Relaxed structures: P63/mmc Be(0001) on Pnma NiSi(111)

25 cells of Be(0001) on 3 of NiSi(111), with [5-4-10] along [1-10]; the film is strained by +2.2% and +0.7% in the plane and +0.0% along its normal. The learned potential PET-MAD placed the film on the substrate, for up to three pairs of terminations. DFT then relaxed up to 6 Å on each side of the interface, with the rest of the substrate held and the rest of the film rigid, and the same atoms of each slab alone.

The interface (Be150Ni60Si60), relaxed in r2SCAN+rVV10:
270
Lattice="6.0976 0 0 0.6468 18.679 0 0 0 35.84" pbc="T T F"
Ni 1.601 3.507 6.905
Ni 5.882 9.733 6.905
Ni 4.065 15.959 6.905
Ni 2.669 1.095 7.302
Ni 0.852 7.321 7.302
Ni 5.133 13.548 7.302
Si 4.823 1.474 7.665
Si 3.006 7.7 7.665
Si 1.189 13.927 7.665
Si 3.239 4.412 8.02
Si 0.762 5.252 7.965
Ni 4.702 6.112 8.033
Si 1.422 10.638 8.02
Si 5.043 11.479 7.965
Ni 2.885 12.338 8.033
Si 5.703 16.864 8.02
Si 3.226 17.705 7.965
Ni 1.069 18.565 8.033
Ni 5.396 3.598 8.321
Ni 3.579 9.825 8.321
Ni 1.762 16.051 8.321
Si 1.026 2.068 8.457
Si 5.306 8.295 8.457
Si 3.49 14.521 8.457
Ni 3.312 2.448 9.258
Ni 1.495 8.675 9.258
Ni 5.776 14.901 9.258
Ni 2.393 6.184 9.386
Ni 0.576 12.41 9.386
Ni 4.857 18.637 9.386
Si 0.337 0.284 10.223
Si 4.617 6.51 10.223
Si 2.801 12.736 10.223
Ni 0.26 5.004 10.362
Ni 4.541 11.231 10.362
Ni 2.724 17.457 10.362
Si 4.96 3.248 10.558
Si 2.504 4.221 10.551
Si 3.143 9.474 10.558
Si 0.687 10.447 10.551
Si 1.326 15.7 10.558
Si 4.968 16.673 10.551
Ni 1.095 2.46 10.731
Ni 5.375 8.686 10.731
Ni 3.558 14.913 10.731
Si 2.808 0.916 10.921
Si 0.991 7.143 10.921
Si 5.272 13.369 10.921
Ni 5.029 1.246 11.677
Ni 3.212 7.473 11.677
Ni 1.395 13.699 11.677
Ni 4.19 4.987 11.945
Ni 2.373 11.213 11.945
Ni 6.654 17.44 11.945
Si 0.335 5.287 12.651
Si 4.616 11.514 12.651
Si 2.799 17.74 12.651
Ni 2.044 3.76 12.862
Ni 6.324 9.986 12.862
Ni 4.508 16.212 12.862
Si 0.635 1.997 13.005
Si 4.916 8.223 13.005
Si 3.099 14.449 13.005
Si 4.292 3 13.064
Si 2.475 9.226 13.064
Si 0.658 15.453 13.064
Ni 2.884 1.237 13.207
Ni 1.067 7.463 13.207
Ni 5.347 13.69 13.207
Si 2.771 5.937 13.434
Si 0.958 12.161 13.438
Si 5.219 18.373 13.435
Ni 5.016 6.229 14.145
Ni 3.208 12.461 14.143
Ni 1.356 18.676 14.117
Ni 5.982 3.753 14.411
Ni 4.191 9.974 14.412
Ni 2.351 16.201 14.414
Si 2.164 4.074 15.113
Si 0.377 10.271 15.131
Si 4.608 16.498 15.145
Si 2.408 0.792 15.441
Ni 3.853 2.53 15.371
Ni 2.094 8.756 15.385
Ni 6.348 14.984 15.392
Si 6.061 1.744 15.532
Si 0.641 7.023 15.453
Si 4.925 13.235 15.464
Si 4.315 7.979 15.579
Si 2.487 14.215 15.583
Ni 4.671 0.002 15.722
Ni 2.888 6.242 15.718
Ni 1.094 12.47 15.718
Si 4.557 4.68 15.925
Si 2.784 10.908 15.912
Si 0.921 17.143 15.896
Ni 0.728 5.041 16.562
Ni 5.083 11.253 16.609
Ni 3.17 17.52 16.601
Ni 1.658 2.547 16.777
Ni 6.049 8.736 16.846
Ni 4.211 14.978 16.85
Si 3.71 2.814 17.831
Ni 5.571 1.461 17.92
Ni 3.863 7.543 17.908
Si 2.047 9.081 17.9
Si 6.339 15.335 17.928
Si 1.696 0.637 17.987
Si 6.089 6.758 18.026
Si 0.667 12.002 18.044
Si 4.452 13.001 18.038
Ni 2.185 13.792 17.982
Si 4.716 18.396 18.026
Si 2.276 5.824 18.058
Ni 2.898 11.312 18.123
Ni 0.784 17.655 18.084
Si 0.236 3.648 18.221
Ni 4.455 5.047 18.18
Si 4.593 9.771 18.249
Si 2.624 16.033 18.234
Be 0.372 0.452 19.913
Be 4.273 1.329 19.883
Be 2.031 12.426 19.946
Be 5.874 13.161 19.917
Be 2.135 2.029 19.986
Be 3.766 3.57 19.998
Be 1.144 6.482 20.05
Be 5.078 7.185 20.038
Be 2.907 7.987 19.956
Be 0.74 8.687 19.983
Be 2.409 10.168 20.013
Be 3.745 14.017 20.012
Be 1.588 14.662 19.992
Be 5.339 17.635 20.027
Be 3.25 18.476 20.028
Be 6.044 2.643 20.139
Be 1.568 4.227 20.106
Be 5.546 4.923 20.116
Be 3.344 5.751 20.069
Be 6.307 10.88 20.085
Be 4.158 11.549 20.05
Be 5.561 15.416 20.102
Be 1.384 16.907 20.077
Be 3.514 16.232 20.226
Be 4.723 9.38 20.314
Be 5.122 0.279 21.79
Be 2.968 1.021 21.816
Be 0.797 1.708 21.835
Be 4.668 2.516 21.812
Be 2.47 3.24 21.832
Be 3.805 6.976 21.834
Be 1.642 7.697 21.814
Be 3.331 9.216 21.849
Be 1.153 9.95 21.827
Be 2.897 11.439 21.845
Be 0.746 12.18 21.82
Be 4.654 12.899 21.824
Be 2.512 13.646 21.814
Be 6.456 14.39 21.818
Be 6.128 16.657 21.84
Be 1.845 18.163 21.82
Be 0.303 3.966 21.905
Be 4.214 4.734 21.869
Be 2.039 5.453 21.867
Be 5.969 6.182 21.86
Be 5.596 8.407 21.886
Be 5.089 10.719 21.907
Be 4.309 15.133 21.851
Be 2.164 15.891 21.861
Be 3.997 17.455 21.877
Be 0.273 0.481 23.62
Be 4.206 1.232 23.612
Be 2.026 1.985 23.635
Be 5.95 2.715 23.639
Be 3.769 3.472 23.628
Be 3.345 5.712 23.64
Be 1.172 6.462 23.628
Be 5.096 7.197 23.642
Be 2.928 7.952 23.63
Be 0.762 8.701 23.633
Be 2.497 10.197 23.637
Be 6.425 10.941 23.643
Be 4.237 11.686 23.642
Be 2.076 12.436 23.626
Be 5.999 13.179 23.613
Be 3.836 13.931 23.628
Be 1.681 14.68 23.624
Be 5.62 15.429 23.632
Be 3.47 16.185 23.648
Be 1.317 16.927 23.631
Be 5.257 17.68 23.63
Be 3.085 18.428 23.629
Be 1.599 4.217 23.653
Be 5.517 4.962 23.652
Be 4.675 9.438 23.658
Be 5.033 0.23 25.432
Be 2.864 0.977 25.432
Be 0.695 1.724 25.432
Be 4.623 2.471 25.432
Be 2.454 3.219 25.432
Be 0.285 3.966 25.432
Be 4.213 4.713 25.432
Be 2.044 5.46 25.432
Be 5.972 6.207 25.432
Be 3.803 6.954 25.432
Be 1.633 7.701 25.432
Be 5.562 8.449 25.432
Be 3.393 9.196 25.432
Be 1.223 9.943 25.432
Be 5.152 10.69 25.432
Be 2.982 11.437 25.432
Be 0.813 12.184 25.432
Be 4.741 12.932 25.432
Be 2.572 13.679 25.432
Be 6.5 14.426 25.432
Be 4.331 15.173 25.432
Be 2.162 15.92 25.432
Be 6.09 16.668 25.432
Be 3.921 17.415 25.432
Be 1.752 18.162 25.432
Be 0.234 0.482 27.217
Be 4.162 1.229 27.217
Be 1.993 1.977 27.217
Be 5.921 2.724 27.217
Be 3.752 3.471 27.217
Be 1.582 4.218 27.217
Be 5.511 4.965 27.217
Be 3.342 5.712 27.217
Be 1.172 6.46 27.217
Be 5.101 7.207 27.217
Be 2.931 7.954 27.217
Be 0.762 8.701 27.217
Be 4.691 9.448 27.217
Be 2.521 10.195 27.217
Be 6.449 10.943 27.217
Be 4.28 11.69 27.217
Be 2.111 12.437 27.217
Be 6.039 13.184 27.217
Be 3.87 13.931 27.217
Be 1.701 14.678 27.217
Be 5.629 15.426 27.217
Be 3.46 16.173 27.217
Be 1.291 16.92 27.217
Be 5.219 17.667 27.217
Be 3.05 18.414 27.217
Be 5.032 0.228 29.039
Be 2.863 0.975 29.039
Be 0.693 1.723 29.039
Be 4.622 2.47 29.039
Be 2.452 3.217 29.039
Be 0.283 3.964 29.039
Be 4.212 4.711 29.039
Be 2.042 5.458 29.039
Be 5.971 6.206 29.039
Be 3.801 6.953 29.039
Be 1.632 7.7 29.039
Be 5.56 8.447 29.039
Be 3.391 9.194 29.039
Be 1.222 9.941 29.039
Be 5.15 10.689 29.039
Be 2.981 11.436 29.039
Be 0.812 12.183 29.039
Be 4.74 12.93 29.039
Be 2.571 13.677 29.039
Be 6.499 14.424 29.039
Be 4.33 15.171 29.039
Be 2.161 15.919 29.039
Be 6.089 16.666 29.039
Be 3.92 17.413 29.039
Be 1.75 18.16 29.039
